Relaxed structures: In0.5625Al0.4375As/In0.6875Ga0.3125As0.3125P0.6875 on InP(001)

Each layer is strained to the substrate's lattice, and an alloy is one quasirandom cell.

A superlattice of the two layers (Al11As30Ga9In28P18), relaxed in r2SCAN:
96
Lattice="8.3226 0 0 0 8.3226 0 0 0 34.8952" pbc="T T T"
Al 4.171 4.129 0.72
In 8.298 4.114 0.697
In 4.164 0.024 0.773
In 8.311 0.035 0.798
As 6.144 4.123 2.226
As 2.166 4.215 2.153
As 6.231 0.018 2.406
As 2.082 8.25 2.353
Al 6.225 6.179 3.648
Al 6.223 2.128 3.707
Al 2.091 6.171 3.657
In 2.093 2.137 3.757
As 4.163 6.126 5.039
As 8.314 6.117 5.019
As 4.284 2.176 5.202
As 8.197 2.182 5.176
Al 4.195 4.198 6.584
Al 8.286 4.196 6.581
In 4.198 8.268 6.584
In 8.279 8.27 6.585
As 2.083 4.169 7.892
As 6.238 4.281 8.009
As 2.087 0.002 8.105
As 6.228 8.216 8.225
In 6.223 2.149 9.592
In 2.107 2.152 9.594
In 2.106 6.181 9.59
Al 6.226 6.184 9.586
As 8.214 6.196 11.007
As 0.002 2.115 11.142
As 4.281 6.12 11.101
As 4.169 2.199 11.236
In 4.213 8.276 12.633
In 8.279 8.27 12.598
Al 4.202 4.208 12.662
In 8.285 4.207 12.702
As 2.201 4.307 14.099
As 2.066 8.187 14.128
As 6.122 4.187 14.235
As 6.27 8.309 14.283
In 2.103 2.085 15.512
Al 6.231 2.095 15.586
Al 2.103 6.247 15.623
Al 6.231 6.24 15.659
As 4.244 1.976 17.008
As 8.254 2.182 16.98
As 0.02 6.147 17.008
As 4.154 6.37 17.036
In 8.322 0.033 18.494
Ga 4.171 0.051 18.529
Ga 0.041 4.129 18.468
In 4.131 4.147 18.454
P 2.189 0.107 19.891
P 6.141 0.1 19.899
P 1.99 4.061 19.857
As 6.339 4.083 19.876
Ga 2.092 2.101 21.254
Ga 6.23 2.06 21.282
In 2.102 6.227 21.256
In 6.223 6.282 21.301
P 0.001 2.056 22.541
P 4.164 2.178 22.606
P 0.01 6.268 22.689
P 4.157 6.148 22.768
Ga 4.205 4.131 24.047
In 0.008 0.032 24.113
In 4.158 0.036 24.096
In 8.284 4.134 24.068
As 2.199 4.165 25.49
P 6.122 4.165 25.484
P 2.081 8.319 25.574
P 6.245 8.321 25.576
In 2.102 2.056 27.029
In 6.214 2.104 26.999
In 6.179 6.227 27.061
In 2.139 6.271 27.092
As 4.163 1.972 28.598
As 8.318 2.174 28.556
As 8.319 6.137 28.627
P 4.163 6.365 28.661
Ga 0.051 4.113 30.048
In 4.116 4.175 30.005
Ga 4.162 0.003 30.066
In 8.313 0.032 30.076
P 2.191 0.084 31.449
P 1.994 4.066 31.442
As 6.327 4.063 31.427
P 6.122 0.092 31.454
Ga 6.208 2.045 32.846
Ga 2.098 2.079 32.807
In 2.094 6.232 32.84
In 6.218 6.269 32.845
P 8.322 2.032 34.083
P 4.148 2.169 34.184
P 4.165 6.14 34.338
P 8.312 6.275 34.255
